Relaxed crystal structures

Cu6TaNbS8 (P-4m2), relaxed in r2SCAN:
{"group": "P-4m2", "cell": {"a": 7.763, "c": 5.489}, "sites": [["Cu", "1a", 0, 0, 0], ["Cu", "1b", 0.5, 0.5, 0], ["Cu", "4i", 0.2495, 0.2495, 0.5], ["Ta", "1c", 0.5, 0.5, 0.5], ["Nb", "1d", 0, 0, 0.5], ["S", "4j", 0.243, 0, 0.2569], ["S", "4k", 0.2574, 0.5, 0.2575]]}

Zn5TeSe4 (I-4), relaxed in r2SCAN:
{"group": "I-4", "cell": {"a": 9.098, "c": 5.755}, "sites": [["Te", "2a", 0, 0, 0], ["Se", "8g", 0.4007, 0.1964, 1.0006], ["Zn", "2c", 0, 0.5, 0.25], ["Zn", "8g", 0.2083, 0.1052, 0.2653]]}

ZnAlAsS (Pmn21), relaxed in r2SCAN:
{"group": "Pmn2_1", "cell": {"a": 3.934, "b": 7.797, "c": 5.527}, "sites": [["Al", "2a", 0, 0.1298, 0], ["As", "2a", 0, 0.8702, 0.7549], ["Zn", "2a", 0, 0.6274, 0.0254], ["S", "2a", 0, 0.3797, 0.7739]]}
